Relaxed surfaces of InSbNb6 (Pm-3)

Miller indices refer to the conventional cell with roughly a = 5.3 Å. A slab's termination, or an adsorbate's site, needn't be the most stable one. Unless it was free, the lattice is the bulk crystal's, which may come from another functional.

A (100) slab (2 In, 12 Nb and 2 Sb atoms, net moment 0.2 μB), relaxed in r2SCAN with the first 8 atoms held:
16
Lattice="5.2967 0 0 0 5.2967 0 0 0 24.0704" pbc="T T F"
In 0 0 10.038
Nb 2.648 1.345 10.038
Nb 2.648 3.951 10.038
Nb 0 2.648 11.384
Nb 1.345 0 12.687
Nb 3.951 0 12.687
Sb 2.648 2.648 12.687
Nb 0 2.648 13.99
Sb 2.648 2.648 7.313
Nb 1.287 0 7.54
Nb 4.009 0 7.54
Nb 0 2.648 8.525
Nb 2.648 1.382 15.24
Nb 2.648 3.915 15.24
In 0 0 15.444
Nb 0 2.648 16.513

A (100) slab (4 In, 24 Nb and 4 Sb atoms, net moment 1.3 μB), relaxed in r2SCAN:
32
Lattice="5.2967 0 0 0 10.5933 0 0 0 25.3733" pbc="T T F"
Sb 2.648 2.567 7.421
Nb 1.273 10.578 7.731
Nb 4.024 10.578 7.731
Nb 0 2.406 8.588
Nb 0 8.199 8.744
In 0 5.282 9.746
Nb 2.648 3.958 10.04
Nb 2.648 9.231 9.99
Nb 2.648 1.314 10.078
Nb 2.648 6.65 10.124
In 0 0.017 10.315
Nb 0 2.715 11.303
Nb 0 7.892 11.316
Nb 1.335 5.335 12.504
Nb 3.962 5.335 12.504
Sb 2.648 2.691 12.677
Sb 2.648 7.988 12.696
Nb 1.335 0.038 12.869
Nb 3.962 0.038 12.869
Nb 0 2.596 14.057
Nb 0 8.011 14.07
In 0 5.314 15.058
Nb 2.648 1.353 15.249
Nb 2.648 6.611 15.295
Nb 2.648 9.255 15.333
Nb 2.648 3.934 15.383
In 0 10.578 15.627
Nb 0 2.902 16.629
Nb 0 7.703 16.785
Nb 1.273 5.281 17.643
Nb 4.024 5.281 17.643
Sb 2.648 7.863 17.952

A (211) slab (5 In, 30 Nb and 5 Sb atoms), relaxed in r2SCAN:
40
Lattice="7.4906 0 0 0 9.1741 0 0 0 24.5279" pbc="T T F"
Nb 2.775 3.836 7.726
Nb 4.789 8.461 7.711
In 7.479 2.911 7.807
Sb 0.085 7.558 7.892
Nb 2.088 0.561 7.992
Nb 5.519 5.134 8.072
Nb 4.555 2.303 8.608
Nb 2.987 6.91 8.569
Nb 6.524 0.716 9.545
Nb 1.003 5.294 9.501
Nb 1.895 2.24 10.035
Nb 5.59 6.836 10.021
Sb 3.74 4.566 10.267
In 3.759 9.162 10.259
Nb 6.558 3.831 10.571
Nb 0.951 8.425 10.608
Nb 4.735 2.263 11.715
Nb 2.759 6.844 11.698
Sb 0 1.529 12.264
Nb 1.787 3.821 12.268
In 0 6.116 12.264
Nb 5.704 8.411 12.26
Nb 2.756 0.795 12.813
Nb 4.732 5.388 12.83
Nb 6.539 3.807 13.92
Nb 0.933 8.401 13.957
In 3.731 3.07 14.269
Sb 3.75 7.666 14.261
Nb 5.596 0.818 14.493
Nb 1.901 5.396 14.506
Nb 0.966 2.342 14.983
Nb 6.488 6.938 15.027
Nb 2.936 0.755 15.92
Nb 4.504 5.322 15.959
Nb 5.402 2.497 16.536
Nb 1.972 7.099 16.456
Sb 7.406 4.674 16.636
In 0.012 0.147 16.721
Nb 2.701 3.771 16.817
Nb 4.716 8.396 16.802

A (201) slab (10 In, 60 Nb and 10 Sb atoms), relaxed in r2SCAN:
80
Lattice="5.2967 0 0 0 23.6873 0 0 0 26.6237" pbc="T T F"
Sb 2.648 1.271 7.432
Nb 2.648 8.271 8.291
In 0 9.61 8.296
Nb 2.648 20.068 8.26
In 0 21.421 8.358
Nb 0 0.878 8.532
Nb 1.241 3.528 8.719
Nb 4.055 3.528 8.719
Nb 0 6.628 8.718
Nb 0 12.664 8.662
Nb 1.21 15.337 8.747
Nb 4.087 15.337 8.747
Nb 0 18.457 8.724
Nb 2.648 22.484 9.18
Nb 2.648 10.578 9.258
Sb 2.648 5.905 9.815
Sb 2.648 17.705 9.796
Nb 2.648 13.048 10.196
Nb 2.648 1.162 10.354
Nb 0 5.326 10.916
Nb 1.334 8.345 10.886
Nb 3.963 8.345 10.886
Nb 0 11.278 10.877
Nb 0 17.145 10.92
Nb 1.331 20.148 10.869
Nb 3.966 20.148 10.869
Nb 0 23.118 10.864
In 0 2.36 11.039
In 0 14.189 11.087
Nb 2.648 3.577 11.545
Nb 2.648 15.417 11.572
Sb 2.648 10.704 12.135
Sb 2.648 22.476 12.109
Nb 2.648 17.767 12.731
Nb 2.648 5.914 12.752
Nb 1.344 1.155 13.272
Nb 3.952 1.155 13.272
In 0 7.106 13.312
Nb 0 10.038 13.257
In 0 18.95 13.312
Nb 0 21.878 13.259
Nb 0 4.174 13.366
Nb 1.344 13.058 13.352
Nb 3.952 13.058 13.352
Nb 0 16.022 13.365
Nb 2.648 8.299 13.872
Nb 2.648 20.132 13.892
Sb 2.648 3.508 14.488
Sb 2.648 15.423 14.515
Nb 2.648 10.635 15.078
Nb 2.648 22.483 15.051
In 0 0.023 15.537
In 0 11.852 15.585
Nb 0 2.934 15.747
Nb 1.334 5.868 15.737
Nb 3.963 5.868 15.737
Nb 0 8.886 15.708
Nb 0 20.755 15.704
Nb 0 14.782 15.76
Nb 1.331 17.752 15.755
Nb 3.966 17.752 15.755
Nb 2.648 13.05 16.27
Nb 2.648 1.164 16.427
Sb 2.648 8.307 16.809
Sb 2.648 20.194 16.828
Nb 2.648 3.635 17.366
Nb 2.648 15.415 17.444
Nb 0 7.584 17.906
Nb 1.241 10.685 17.905
Nb 4.055 10.685 17.905
Nb 0 19.443 17.9
Nb 1.21 22.563 17.877
Nb 4.087 22.563 17.877
Nb 0 1.549 17.962
Nb 0 13.334 18.091
In 0 4.603 18.328
Nb 2.648 5.942 18.333
In 0 16.479 18.265
Nb 2.648 17.831 18.363
Sb 2.648 12.941 19.191

A (110) slab (3 In, 18 Nb and 3 Sb atoms, net moment 1.1 μB), relaxed in r2SCAN with the first 8 atoms held:
24
Lattice="5.2967 0 0 0 7.4906 0 0 0 25.0946" pbc="T T F"
Sb 2.648 0 11.135
In 0 3.745 11.135
Nb 2.648 4.697 12.087
Nb 0 6.569 12.057
Nb 1.345 1.873 13.008
Nb 3.951 1.873 13.008
Nb 2.648 6.539 13.929
Nb 0 4.667 13.959
In 0 0.076 7.458
Sb 2.648 3.657 7.478
Nb 0 2.97 8.323
Nb 2.648 0.86 8.365
Nb 1.335 5.614 9.267
Nb 3.962 5.614 9.267
Nb 0 1.024 10.193
Nb 2.648 2.739 10.213
In 0 0.023 14.817
Sb 2.648 3.712 14.82
Nb 2.648 0.968 16.044
Nb 0 2.756 16.051
Nb 1.317 5.592 16.62
Nb 3.98 5.592 16.62
Nb 2.648 2.997 17.535
Nb 0 0.7 17.556

A (111) slab (8 In, 48 Nb and 8 Sb atoms), relaxed in r2SCAN:
64
Lattice="7.4906 0 0 0 12.9741 0 0 0 27.0121" pbc="T T F"
In 0.015 12.971 7.498
Nb 3.06 0.678 8.296
Nb 5.406 2.339 8.323
Nb 2.766 3.472 8.32
Nb 1.611 8.85 8.339
Nb 6.502 9.995 8.345
Nb 6.84 7.123 8.361
Sb 0.001 4.318 8.911
Sb 3.738 10.829 8.929
Nb 5.592 0.126 9.697
Nb 1.06 1.581 9.706
Nb 4.555 4.795 9.69
Nb 1.864 6.633 9.701
Nb 4.803 8.041 9.699
Nb 0.836 11.261 9.706
In 3.747 2.165 10.656
In 7.485 8.647 10.677
Nb 6.547 2.667 11.167
Nb 1.908 4.353 11.166
Nb 6.512 5.959 11.152
Nb 2.817 9.141 11.164
Nb 5.647 10.832 11.168
Nb 2.777 12.458 11.189
Sb 7.489 0.001 12.011
Sb 3.744 6.485 12.022
Nb 4.705 0.481 12.766
Nb 1.815 2.172 12.768
Nb 4.717 3.84 12.763
Nb 0.959 6.969 12.769
Nb 5.548 8.656 12.769
Nb 0.979 10.322 12.773
In 7.488 4.324 13.502
In 3.748 10.812 13.51
Nb 6.531 1.681 14.246
Nb 2.766 4.815 14.239
Nb 5.688 6.481 14.243
Nb 2.786 8.167 14.243
Nb 6.519 11.297 14.249
Nb 1.931 12.965 14.244
Sb 3.746 2.161 15.001
Sb 0.001 8.651 14.99
Nb 0.968 2.678 15.823
Nb 5.589 4.305 15.844
Nb 0.928 5.995 15.848
Nb 1.837 10.784 15.846
Nb 4.689 12.469 15.845
Nb 4.724 9.178 15.86
In 3.75 6.489 16.335
In 7.489 12.971 16.356
Nb 2.685 0.582 17.306
Nb 5.644 2.036 17.315
Nb 2.909 3.875 17.306
Nb 6.433 7.095 17.313
Nb 1.881 8.504 17.311
Nb 6.681 10.341 17.322
Sb 0.007 4.307 18.083
Sb 3.745 10.818 18.101
Nb 0.685 1.484 18.716
Nb 4.734 5.141 18.667
Nb 2.135 6.286 18.673
Nb 4.396 8.014 18.651
Nb 0.98 11.665 18.692
Nb 5.829 12.797 18.689
In 3.73 2.165 19.514

A (210) slab (10 In, 60 Nb and 10 Sb atoms, net moment 4.6 μB), relaxed in r2SCAN:
80
Lattice="5.2967 0 0 0 23.6873 0 0 0 26.6237" pbc="T T F"
In 0 23.573 7.394
Nb 0 4.793 8.261
Nb 0 16.561 8.286
Sb 2.648 3.473 8.424
Sb 2.648 15.262 8.352
Nb 2.648 0.379 8.606
Nb 2.648 6.394 8.665
Nb 2.648 12.241 8.72
Nb 2.648 18.183 8.689
Nb 1.398 21.347 8.732
Nb 3.899 21.347 8.732
Nb 1.434 9.548 8.781
Nb 3.862 9.548 8.781
Nb 0 2.351 9.121
Nb 0 14.237 9.25
In 0 7.173 9.752
In 0 18.967 9.753
Nb 0 11.802 10.229
Nb 0 0.014 10.34
Nb 2.648 1.754 10.852
Nb 1.343 4.741 10.862
Nb 3.953 4.741 10.862
Nb 2.648 7.701 10.921
Nb 2.648 13.585 10.893
Nb 1.335 16.528 10.872
Nb 3.962 16.528 10.872
Nb 2.648 19.514 10.907
Sb 2.648 22.499 11.039
Sb 2.648 10.676 11.109
Nb 0 21.288 11.549
Nb 0 9.462 11.59
In 0 2.39 12.088
In 0 14.168 12.139
Nb 0 7.093 12.748
Nb 0 18.934 12.756
Nb 2.648 2.986 13.244
Nb 1.323 0.016 13.262
Nb 3.973 0.016 13.262
Sb 2.648 5.922 13.312
Nb 2.648 14.847 13.277
Sb 2.648 17.766 13.312
Nb 2.648 20.684 13.347
Nb 2.648 8.858 13.38
Nb 1.323 11.828 13.361
Nb 3.973 11.828 13.361
Nb 0 4.75 13.876
Nb 0 16.597 13.867
In 0 9.454 14.535
In 0 21.363 14.485
Nb 0 2.381 15.034
Nb 0 14.243 15.075
Sb 2.648 1.168 15.514
Sb 2.648 13.032 15.585
Nb 2.648 4.143 15.703
Nb 2.648 16.017 15.717
Nb 2.648 21.946 15.731
Nb 1.343 7.103 15.762
Nb 3.953 7.103 15.762
Nb 2.648 10.09 15.772
Nb 1.335 19.003 15.752
Nb 3.962 19.003 15.752
Nb 0 11.83 16.283
Nb 0 0.042 16.395
In 0 4.671 16.872
In 0 16.564 16.87
Nb 0 21.294 17.374
Nb 0 9.493 17.503
Nb 1.434 2.296 17.843
Nb 3.862 2.296 17.843
Nb 1.398 14.184 17.891
Nb 3.899 14.184 17.891
Nb 2.648 17.348 17.935
Nb 2.648 23.29 17.903
Nb 2.648 5.45 17.959
Nb 2.648 11.464 18.018
Sb 2.648 8.371 18.2
Nb 0 18.97 18.338
Sb 2.648 20.269 18.272
Nb 0 7.051 18.363
In 0 11.958 19.23

A (221) slab (12 In, 72 Nb and 12 Sb atoms, net moment 0.5 μB), relaxed in r2SCAN:
96
Lattice="11.8437 0 0 -4.7375 14.2124 0 0 0 25.4017" pbc="T T F"
Sb -1.158 7.493 7.456
Nb 8.211 6.026 7.677
Nb 5.963 13.14 7.726
Nb 8.317 0.509 8.127
Nb 5.901 7.612 8.11
In 0.176 11.918 8.232
In 2.465 4.793 8.268
Nb 5.684 4.771 8.418
Nb 3.407 11.919 8.394
Nb -0.453 4.727 8.455
Nb -2.707 11.776 8.511
Nb 8.198 8.629 8.846
Nb 10.586 1.564 8.908
Nb 1.136 7.454 9.141
Nb 3.504 0.265 9.195
Sb 5.938 1.947 9.166
Nb 8.364 3.88 9.182
Sb 3.567 9.077 9.172
Nb 6.012 10.999 9.158
Nb -1.188 9.496 9.599
Nb 1.151 2.391 9.67
Nb -4.076 13.396 9.95
Nb -1.759 6.272 10.043
Nb 4.254 6.269 10.047
Nb 1.924 13.375 10.044
In 7.168 6.326 10.308
In 4.841 13.435 10.318
Nb 3.524 3.121 10.49
Nb 1.193 10.253 10.512
Nb 1.132 5.414 10.848
Nb -1.202 12.519 10.838
Nb 8.342 1.779 10.907
Nb 5.961 8.905 10.903
Sb -1.163 3.568 11.024
Sb -3.521 10.668 11.014
Nb 5.895 3.939 11.335
Nb 3.557 11.059 11.345
Nb 5.311 0.748 11.803
Nb 11.343 0.848 11.838
In 0.028 7.911 11.826
Nb 2.95 7.859 11.806
Nb 8.964 7.95 11.849
In 2.399 0.792 11.855
Nb 8.312 4.66 12.292
Nb 5.951 11.757 12.303
Nb 1.26 3.347 12.626
Nb -1.084 10.459 12.631
Sb 3.536 5.124 12.695
Sb 1.201 12.246 12.707
Nb 5.822 6.911 12.771
Nb 3.478 14.023 12.776
Nb -1.214 5.613 13.098
Nb -3.575 12.711 13.109
In 7.076 2.366 13.547
Nb 9.976 2.31 13.564
Nb 4.164 2.41 13.598
Nb 7.617 9.421 13.553
Nb 1.788 9.512 13.596
In 4.71 9.459 13.575
Nb 1.181 6.312 14.057
Nb -1.158 13.432 14.067
Sb 8.258 6.702 14.388
Sb 5.9 13.803 14.378
Nb 1.133 1.379 14.495
Nb -1.224 8.466 14.498
Nb 5.94 4.852 14.563
Nb 3.605 11.957 14.554
Nb 5.951 0.037 14.911
Nb 3.545 7.118 14.89
In -0.104 3.936 15.083
In -2.431 11.044 15.094
Nb 2.813 3.996 15.358
Nb 0.484 11.101 15.355
Nb 6.497 11.098 15.358
Nb 8.814 3.975 15.452
Nb 8.323 0.768 15.731
Nb 5.926 7.875 15.803
Sb 3.536 1.211 16.235
Nb 5.971 2.893 16.206
Nb -1.275 6.372 16.244
Sb 1.171 8.294 16.229
Nb -3.626 13.491 16.22
Nb 3.602 9.917 16.26
Nb 10.733 1.595 16.494
Nb 8.383 8.742 16.556
Nb 7.444 5.595 16.89
Nb 5.19 12.643 16.947
Nb 1.33 5.451 17.008
Nb -0.947 12.6 16.984
In 2.272 12.578 17.134
In 4.562 5.453 17.17
Nb 1.158 2.649 17.274
Nb -1.164 9.759 17.292
Nb -1.226 4.23 17.676
Nb -3.474 11.345 17.724
Sb 5.895 9.878 17.945

A (312) slab (8 In, 48 Nb and 8 Sb atoms), relaxed in r2SCAN with the first 24 atoms held:
64
Lattice="9.1741 0 0 -3.058 11.4421 0 0 0 25.7792" pbc="T T F"
Nb 3.81 2.264 11.3
Nb -0.752 10.832 11.311
Nb 8.422 0.422 11.637
Sb 1.529 8.99 11.648
In 6.116 8.99 11.648
Nb 6.868 6.117 11.66
Nb 2.306 4.274 11.996
Nb 3.81 7.148 11.985
Nb -0.752 3.477 12.727
Nb 0.752 6.35 12.716
Sb 1.529 1.635 13.064
In 6.116 1.635 13.064
Nb 5.364 4.508 13.052
Nb 3.81 10.203 13.075
Nb -0.752 8.361 13.412
Nb 0.752 11.234 13.401
Nb 5.364 7.563 14.142
Nb -2.306 10.437 14.131
Nb 3.81 2.847 14.491
Sb -1.529 5.721 14.479
In 3.058 5.721 14.479
Nb 2.306 8.595 14.468
Nb 8.422 1.005 14.828
Nb 0.752 3.879 14.816
In 2.896 8.225 7.329
Sb -1.519 8.074 7.449
Nb 3.754 5.501 7.714
Nb 0.61 6.145 7.793
Nb 2.335 11.159 7.785
Nb -0.676 3.513 8.034
Nb 5.241 2.682 8.57
Nb 6.952 5.383 8.563
In 2.886 0.844 8.655
Sb 7.746 0.798 8.835
Nb 2.331 3.826 8.904
Nb 0.718 9.473 8.869
Nb 5.334 7.48 9.125
Nb -2.373 10.211 9.128
Nb 2.26 6.711 9.829
Nb 3.807 9.595 9.859
Nb 0.786 2.115 10.221
Nb -0.733 7.802 10.249
Sb 4.601 4.911 10.341
In 0.016 4.949 10.358
Nb 5.3 0.19 10.525
Nb 6.88 3.085 10.528
Nb 5.33 0.192 15.592
Nb 6.905 3.09 15.64
In 0.002 9.755 15.703
Nb 2.294 1.155 15.851
Sb 4.609 9.785 15.891
Nb 0.732 6.897 16.01
Nb 5.274 5.205 16.208
Nb 7.012 7.911 16.38
Nb 2.393 4.412 16.897
Nb 3.834 7.102 16.862
Nb -0.751 5.14 17.126
Nb -2.184 10.747 17.213
Nb 6.957 0.751 17.394
In 0.174 2.372 17.434
Sb 4.586 2.548 17.386
Nb 2.212 9.386 17.507
Nb 0.503 11.27 18.019
Nb -0.361 8.517 18.192

A (321) slab (8 In, 48 Nb and 8 Sb atoms, net moment 1.1 μB), relaxed in r2SCAN with the first 24 atoms held:
64
Lattice="9.1741 0 0 3.058 11.4421 0 0 0 25.7565" pbc="T T F"
Nb 8.422 5.124 11.289
Nb 6.868 7.972 11.277
Nb 2.306 1.213 11.637
Sb 4.587 9.807 11.648
In 9.174 9.807 11.648
Nb 3.81 6.96 11.66
Nb 8.422 0.201 12.019
Nb 6.868 3.048 12.008
Nb 5.364 1.038 12.704
Nb 3.81 3.885 12.693
Nb 9.926 2.874 13.075
Sb 1.529 5.721 13.064
In 6.116 5.721 13.064
Nb 2.306 8.568 13.052
Nb 8.422 7.557 13.435
Nb 6.868 10.404 13.423
Nb 5.364 8.394 14.12
Nb 3.81 11.241 14.108
In 3.058 1.635 14.479
Sb 7.645 1.635 14.479
Nb 8.422 4.482 14.468
Nb 9.926 10.229 14.491
Nb 3.81 6.318 14.839
Nb 5.364 3.47 14.85
Sb 10.572 10.581 7.383
In 6.07 10.67 7.437
Nb 8.386 1.851 7.711
Nb 5.237 1.13 7.843
Nb 9.971 7.677 7.798
Nb 3.814 3.795 8.026
Nb 9.82 4.629 8.525
Nb 2.35 1.917 8.567
Sb 7.555 6.48 8.731
Nb 6.919 3.499 8.835
In 3.137 6.527 8.775
Nb 8.344 9.352 8.844
Nb 5.32 8.468 9.224
Nb 3.778 11.292 9.155
Nb 6.85 0.642 9.841
Nb 11.475 9.176 9.865
Nb 5.366 5.237 10.192
Nb 6.92 11.017 10.231
Sb 4.596 2.417 10.348
In 9.192 2.453 10.347
Nb 2.289 4.29 10.546
Nb 9.887 7.158 10.53
Nb 2.334 4.287 15.633
Nb 9.95 7.174 15.599
Sb 7.648 9.044 15.708
Nb 6.894 6.206 15.885
In 3.098 9.03 15.928
Nb 5.336 0.46 16.031
Nb 0.707 2.184 16.163
Nb 5.477 10.884 16.346
Nb 8.392 0.295 16.85
Nb 6.926 3.014 16.843
Nb 3.792 2.251 17.148
Nb 5.477 7.997 17.211
In 9.194 4.847 17.401
Sb 4.724 5.015 17.399
Nb 2.354 6.639 17.497
Nb 9.852 9.487 17.486
Nb 8.227 7.593 18.037
Nb 7.213 10.305 18.173
